Relaxed structures from a DFT study of Al at the coincidence interface of Rh(111) with Si-terminated 3C-SiC(111)

They can include metastable forms and reference structures, such as a clean host or a free molecule. Learned potentials proposed many of the starting structures, and made any amorphous part.

A slab (AlC36Rh83Si36, net moment 8.6 μB), relaxed in r2SCAN with the first 30 atoms held:
156
Lattice="8.0618 4.6545 0 -8.0618 4.6545 0 0 0 36.14" pbc="T T F"
Si -5.377 3.107 14.035
Si -0.003 3.106 14.035
Si 5.372 3.107 14.035
Si -2.696 4.651 14.035
Si 2.679 4.651 14.035
Si 8.054 4.651 14.035
Si -5.374 6.2 14.035
Si 0 6.201 14.035
Si 5.375 6.201 14.035
C -4.483 4.653 14.525
C 0.892 4.653 14.525
C 6.267 4.653 14.525
C 0.892 1.55 14.658
C -1.795 3.102 14.677
C 3.579 3.101 14.677
C -1.795 6.204 14.658
C 3.579 6.204 14.658
C 0.892 7.756 14.677
Rh -3.145 2.312 16.517
Rh -0.436 2.327 16.517
Rh 2.23 2.311 16.517
Rh -7.179 4.664 16.517
Rh -1.804 4.665 16.517
Rh 3.57 4.665 16.517
Rh -3.123 6.982 16.517
Rh -0.457 6.966 16.517
Rh 2.251 6.982 16.517
Rh -4.483 4.653 16.585
Rh 0.892 4.653 16.585
Rh 6.267 4.653 16.585
Si 2.683 1.55 6.496
Si -0.004 3.1 6.496
Si 5.371 3.101 6.496
Si -2.69 4.653 6.496
Si 2.685 4.653 6.496
Si 8.059 4.653 6.496
Si -0.004 6.205 6.496
Si 5.371 6.205 6.496
Si 2.683 7.755 6.496
C 0.892 1.55 7.093
C -1.795 3.101 7.094
C 3.58 3.101 7.094
C -4.482 4.653 7.089
C 0.892 4.653 7.089
C 6.267 4.653 7.089
C -1.795 6.204 7.093
C 3.58 6.204 7.093
C 0.892 7.756 7.094
Si 0.892 1.55 9.001
Si -1.795 3.101 9.002
Si 3.58 3.101 9.002
Si -4.482 4.653 8.996
Si 0.892 4.653 8.996
Si 6.267 4.653 8.996
Si -1.795 6.204 9.001
Si 3.58 6.204 9.001
Si 0.892 7.756 9.002
C -0.9 1.547 9.61
C -3.588 3.104 9.61
C 1.786 3.104 9.61
C -6.271 4.653 9.61
C -0.896 4.653 9.61
C 4.478 4.653 9.61
C -3.587 6.202 9.61
C 1.787 6.202 9.61
C -0.901 7.758 9.61
Si -0.9 1.547 11.513
Si -3.588 3.103 11.512
Si 1.787 3.103 11.513
Si -6.271 4.653 11.512
Si -0.896 4.653 11.513
Si 4.478 4.653 11.513
Si -3.588 6.202 11.513
Si 1.787 6.202 11.513
Si -0.901 7.758 11.512
C -2.696 1.56 12.121
C 2.679 1.56 12.121
C -0.01 3.092 12.121
C -8.054 4.652 12.121
C -2.679 4.652 12.121
C 2.695 4.652 12.121
C -0.008 6.214 12.121
C -2.697 7.747 12.121
C 2.677 7.746 12.121
Rh -1.796 1.568 18.735
Rh 0.894 1.553 18.67
Rh -5.833 3.872 18.736
Rh -3.121 3.876 18.738
Rh -0.458 3.872 18.735
Rh 2.251 3.879 18.737
Rh 4.917 3.872 18.735
Rh -4.484 6.222 18.735
Rh -1.793 6.208 18.669
Rh 0.892 6.221 18.735
Rh 3.581 6.208 18.669
Rh -0.437 8.531 18.738
Rh -0.445 0.781 20.899
Rh -4.475 3.107 20.899
Rh -1.786 3.106 20.938
Rh 0.899 3.107 20.9
Rh 3.584 3.109 20.929
Rh -5.821 5.435 20.907
Rh -3.132 5.435 20.898
Rh -0.447 5.435 20.903
Rh 2.243 5.44 20.908
Rh 4.927 5.435 20.903
Rh -1.792 7.759 20.909
Rh 0.898 7.764 20.929
Rh -3.136 2.337 23.107
Rh -0.448 2.336 23.099
Rh 2.242 2.333 23.108
Rh -7.157 4.665 23.109
Rh -4.476 4.664 23.111
Rh -1.788 4.667 23.107
Rh 0.9 4.659 23.11
Rh 3.591 4.66 23.107
Rh 6.278 4.665 23.11
Rh -3.125 6.99 23.097
Rh -0.441 6.992 23.107
Rh 2.245 6.982 23.097
Rh -1.785 1.563 25.317
Rh 0.907 1.561 25.311
Rh -5.815 3.895 25.317
Rh -3.134 3.892 25.315
Rh -0.442 3.89 25.316
Rh 2.246 3.884 25.316
Rh 4.935 3.89 25.317
Rh -4.475 6.213 25.316
Rh -1.784 6.219 25.311
Rh 0.905 6.215 25.317
Rh 3.59 6.215 25.31
Rh -0.437 8.546 25.316
Rh -0.415 0.789 27.491
Rh -4.481 3.133 27.492
Rh -1.784 3.117 27.487
Rh 0.915 3.096 27.492
Rh 3.581 3.098 27.492
Al -5.813 5.442 27.517
Rh -3.145 5.443 27.49
Rh -0.439 5.443 27.486
Rh 2.25 5.441 27.486
Rh 4.936 5.444 27.486
Rh -1.781 7.77 27.486
Rh 0.915 7.788 27.493
Rh -3.126 2.336 29.632
Rh -0.44 2.34 29.636
Rh 2.247 2.322 29.631
Rh -7.144 4.676 29.63
Rh -4.486 4.677 29.628
Rh -1.782 4.669 29.632
Rh 0.904 4.669 29.632
Rh 3.591 4.669 29.632
Rh 6.278 4.667 29.632
Rh -3.125 6.994 29.636
Rh -0.442 6.992 29.633
Rh 2.249 6.992 29.636

A slab (AlC36Rh84Si36, net moment 2.4 μB), relaxed in r2SCAN with the first 30 atoms held:
157
Lattice="8.0618 4.6545 0 -8.0618 4.6545 0 0 0 36.14" pbc="T T F"
Si -5.377 3.107 14.035
Si -0.003 3.106 14.035
Si 5.372 3.107 14.035
Si -2.696 4.651 14.035
Si 2.679 4.651 14.035
Si 8.054 4.651 14.035
Si -5.374 6.2 14.035
Si 0 6.201 14.035
Si 5.375 6.201 14.035
C -4.483 4.653 14.525
C 0.892 4.653 14.525
C 6.267 4.653 14.525
C 0.892 1.55 14.658
C -1.795 3.102 14.677
C 3.579 3.101 14.677
C -1.795 6.204 14.658
C 3.579 6.204 14.658
C 0.892 7.756 14.677
Rh -3.145 2.312 16.517
Rh -0.436 2.327 16.517
Rh 2.23 2.311 16.517
Rh -7.179 4.664 16.517
Rh -1.804 4.665 16.517
Rh 3.57 4.665 16.517
Rh -3.123 6.982 16.517
Rh -0.457 6.966 16.517
Rh 2.251 6.982 16.517
Rh -4.483 4.653 16.585
Rh 0.892 4.653 16.585
Rh 6.267 4.653 16.585
Al 0.892 1.55 4.802
Si 0.006 0.013 6.481
Si 2.666 1.55 6.482
Si 0.005 3.086 6.482
Si 5.369 3.102 6.498
Si 2.683 4.65 6.494
Si -2.691 4.651 6.498
Si -0.002 6.205 6.498
Si 5.374 6.205 6.494
Si 2.682 7.758 6.494
C -1.792 3.101 7.085
C 3.577 3.098 7.085
C 0.89 4.65 7.081
C -4.484 4.656 7.081
C 6.27 4.653 7.081
C -1.795 6.204 7.089
C 3.579 6.204 7.084
C 0.89 7.759 7.085
C 0.892 1.55 7.193
Si 0.892 1.55 9.035
Si -1.793 3.099 8.997
Si 3.576 3.1 8.997
Si 0.893 4.65 8.992
Si -4.485 4.654 8.992
Si 6.269 4.655 8.992
Si -1.795 6.204 9
Si 3.579 6.204 8.997
Si 0.893 7.758 8.997
C -0.906 1.547 9.623
C -3.588 3.104 9.605
C 1.789 3.108 9.623
C -6.268 4.648 9.623
C -0.896 4.652 9.608
C 4.478 4.652 9.605
C -3.588 6.202 9.608
C 1.786 6.202 9.605
C -0.901 7.758 9.608
Si -0.905 1.547 11.517
Si -3.589 3.103 11.509
Si 1.788 3.107 11.517
Si -6.269 4.649 11.517
Si -0.896 4.652 11.511
Si 4.478 4.654 11.51
Si -3.588 6.202 11.511
Si 1.787 6.202 11.51
Si -0.901 7.758 11.511
C -2.698 1.56 12.124
C 2.679 1.56 12.124
C -0.01 3.092 12.124
C -8.054 4.651 12.124
C -2.68 4.652 12.12
C 2.696 4.654 12.124
C -0.008 6.214 12.12
C -2.697 7.747 12.12
C 2.678 7.744 12.124
Rh 0.892 1.55 18.67
Rh -1.798 1.563 18.736
Rh -5.835 3.868 18.736
Rh -3.125 3.873 18.736
Rh -0.46 3.868 18.735
Rh 2.25 3.873 18.736
Rh 4.914 3.868 18.735
Rh -4.486 6.218 18.736
Rh -1.795 6.204 18.67
Rh 0.889 6.218 18.736
Rh 3.579 6.204 18.67
Rh -0.438 8.527 18.736
Rh -0.45 0.775 20.902
Rh -4.482 3.1 20.903
Rh -1.794 3.102 20.933
Rh 0.893 3.1 20.903
Rh 3.58 3.102 20.933
Rh -5.827 5.429 20.903
Rh -3.137 5.429 20.902
Rh -0.453 5.429 20.903
Rh 2.237 5.429 20.902
Rh 4.922 5.429 20.903
Rh -1.794 7.754 20.903
Rh 0.893 7.756 20.933
Rh -3.139 2.327 23.106
Rh -0.449 2.324 23.107
Rh 2.235 2.327 23.106
Rh -7.166 4.655 23.107
Rh -4.481 4.653 23.109
Rh -1.792 4.655 23.107
Rh 0.894 4.653 23.109
Rh 3.583 4.655 23.107
Rh 6.268 4.653 23.109
Rh -3.137 6.978 23.107
Rh -0.452 6.981 23.106
Rh 2.238 6.978 23.107
Rh -1.793 1.55 25.314
Rh 0.894 1.55 25.308
Rh -5.824 3.878 25.314
Rh -3.138 3.877 25.314
Rh -0.45 3.878 25.314
Rh 2.236 3.877 25.314
Rh 4.925 3.878 25.314
Rh -4.48 6.204 25.314
Rh -1.793 6.205 25.308
Rh 0.894 6.204 25.314
Rh 3.581 6.205 25.308
Rh -0.451 8.532 25.314
Rh -0.447 0.776 27.491
Rh -4.48 3.102 27.492
Rh -1.792 3.103 27.492
Rh 0.895 3.102 27.492
Rh 3.583 3.103 27.492
Rh -5.823 5.431 27.491
Rh -3.134 5.43 27.491
Rh -0.449 5.431 27.491
Rh 2.24 5.43 27.491
Rh 4.926 5.431 27.491
Rh -1.792 7.756 27.492
Rh 0.895 7.757 27.492
Rh -3.138 2.325 29.645
Rh -0.449 2.325 29.645
Rh 2.236 2.325 29.645
Rh -7.169 4.654 29.645
Rh -4.481 4.653 29.644
Rh -1.794 4.654 29.645
Rh 0.894 4.653 29.644
Rh 3.58 4.654 29.645
Rh 6.268 4.653 29.644
Rh -3.136 6.98 29.645
Rh -0.451 6.979 29.645
Rh 2.238 6.98 29.645
